Relaxed structures: Fm-3m Al(100) on P43212 Cu2S(101)

6 cells of Al(100) on 1 of Cu2S(101), with [001] along [010]; the film is strained by −0.2% and −1.1% in the plane and +0.9% along its normal. The learned potential PET-MAD placed the film on the substrate, for up to three pairs of terminations. DFT then relaxed up to 6 Å on each side of the interface, with the rest of the substrate held and the rest of the film rigid, and the same atoms of each slab alone.

The interface (Al36Cu48S24), relaxed in r2SCAN+rVV10:
108
Lattice="3.9683 0 0 0 11.8035 0 0 0 48" pbc="T T F"
S 2.312 8.39 7.381
Cu 0.335 9.281 7.769
S 0.281 11.798 8.368
Cu 2.308 10.469 8.555
Cu 2.368 1.155 8.681
Cu 3.381 7.188 8.822
S 1.907 3.257 9.153
Cu 3.878 4.151 9.646
Cu 1.49 8.325 9.918
Cu 0.446 1.541 10.218
Cu 0.301 10.56 10.307
S 0.519 6.276 10.423
Cu 2.539 5.673 11.276
Cu 2.267 3.015 11.376
S 2.293 9.864 11.374
Cu 3.635 7.995 11.777
Cu 1.633 0.177 12.075
S 3.648 1.327 12.32
S 1.974 4.513 13.145
Cu 0.005 5.604 13.458
Cu 1.332 9.548 13.459
Cu 0.652 2.766 13.773
S 0.01 7.798 14.079
Cu 3.963 11.735 14.098
Cu 1.979 7.152 15.012
S 1.994 11.089 15.032
Cu 2.636 4.317 15.338
Cu 1.99 1.479 15.653
Cu 3.316 9.338 15.652
S 3.958 2.57 15.966
S 1.974 5.847 16.882
Cu 0.005 6.938 17.196
Cu 1.332 10.882 17.196
Cu 0.652 4.1 17.511
Cu 3.963 1.265 17.836
S 0.01 9.132 17.816
Cu 1.979 8.486 18.75
S 1.994 0.62 18.769
Cu 2.636 5.651 19.075
Cu 1.99 2.813 19.39
Cu 3.316 10.672 19.389
S 3.958 3.904 19.704
S 1.974 7.182 20.619
Cu 1.332 0.413 20.933
Cu 0.005 8.272 20.933
Cu 0.652 5.434 21.248
Cu 3.963 2.599 21.573
S 0.01 10.466 21.554
S 1.994 1.954 22.507
Cu 1.979 9.82 22.487
Cu 2.636 6.985 22.812
Cu 3.316 0.203 23.127
Cu 1.99 4.147 23.127
S 3.958 5.238 23.441
S 2.234 8.587 24.343
Cu 1.597 2.062 24.817
Cu 0.825 6.876 24.795
S 0.304 0.065 25.099
Cu 0.204 9.374 25.306
Cu 0.475 4.372 25.573
Cu 2.315 11.175 25.884
S 2.423 3.543 26.337
Cu 3.551 1.649 26.452
Cu 2.636 7.723 26.793
S 0.388 6.348 27.012
S 1.541 9.642 27.369
S 0.56 1.489 28.567
Cu 1.773 3.475 28.552
Cu 3.599 5.168 28.886
Cu 3.491 9.149 28.856
Cu 1.542 7.025 28.951
Cu 1.473 11.034 29.097
Al 3.625 3.055 30.281
Al 1.608 5.043 30.508
Al 3.516 7.087 30.557
Al 1.511 8.983 30.595
Al 1.611 1.093 30.66
Al 3.473 10.919 30.686
Al 1.583 3.112 32.509
Al 3.574 1.137 32.569
Al 3.548 5.04 32.563
Al 1.558 7.011 32.628
Al 3.531 8.979 32.657
Al 1.56 10.936 32.703
Al 1.583 1.145 34.634
Al 3.565 3.103 34.614
Al 1.581 5.038 34.647
Al 3.568 7.002 34.669
Al 1.576 8.983 34.68
Al 3.559 10.973 34.684
Al 3.564 1.122 36.676
Al 1.58 3.089 36.676
Al 3.564 5.056 36.676
Al 1.58 7.023 36.676
Al 3.564 8.991 36.676
Al 1.58 10.958 36.676
Al 1.579 1.121 38.7
Al 3.563 3.088 38.7
Al 1.579 5.056 38.7
Al 3.563 7.023 38.7
Al 1.579 8.99 38.7
Al 3.563 10.957 38.7
Al 3.565 1.12 40.739
Al 1.581 3.087 40.739
Al 3.565 5.054 40.739
Al 1.581 7.022 40.739
Al 3.565 8.989 40.739
Al 1.581 10.956 40.739

The strained slab of Fm-3m Al(100) alone (Al36), relaxed in r2SCAN+rVV10:
36
Lattice="3.9683 0 0 0 11.8035 0 0 0 24" pbc="T T F"
Al 1.569 1.132 6.917
Al 3.553 3.099 6.917
Al 1.569 5.067 6.917
Al 3.553 7.034 6.917
Al 1.569 9.001 6.917
Al 3.553 10.968 6.917
Al 3.553 1.132 8.961
Al 1.569 3.099 8.961
Al 3.553 5.067 8.961
Al 1.569 7.034 8.961
Al 3.553 9.001 8.961
Al 1.569 10.968 8.961
Al 1.568 1.132 11.004
Al 3.552 3.099 11.004
Al 1.568 5.067 11.004
Al 3.552 7.034 11.004
Al 1.568 9.001 11.004
Al 3.552 10.969 11.004
Al 3.552 1.132 13.014
Al 1.567 3.099 13.014
Al 3.552 5.067 13.014
Al 1.567 7.034 13.014
Al 3.552 9.001 13.014
Al 1.567 10.968 13.014
Al 1.567 1.131 15.038
Al 3.551 3.099 15.038
Al 1.567 5.066 15.038
Al 3.551 7.033 15.038
Al 1.567 9 15.038
Al 3.551 10.968 15.038
Al 3.553 1.13 17.077
Al 1.569 3.097 17.077
Al 3.553 5.065 17.077
Al 1.569 7.032 17.077
Al 3.553 8.999 17.077
Al 1.569 10.966 17.077
